Relaxed structures: Im-3m Cs(100) on I41/amd Mo2N(001)

1 cell of Cs(100) on 2 of Mo2N(001), with [010] along [110]; the film is strained by −2.3% and −2.3% in the plane and +0.6% along its normal. The learned potential PET-MAD placed the film on the substrate, for up to three pairs of terminations. DFT then relaxed up to 6 Å on each side of the interface, with the rest of the substrate held and the rest of the film rigid, and the same atoms of each slab alone.

The strained slab of Im-3m Cs(100) alone (Cs4), relaxed in r2SCAN+rVV10:
4
Lattice="4.2552 4.2552 0 -4.2552 4.2552 0 0 0 23.04" pbc="T T F"
Cs 1.272 4.197 6.766
Cs -3.044 4.162 10.02
Cs 1.144 4.198 13.068
Cs -3.086 4.211 16.273
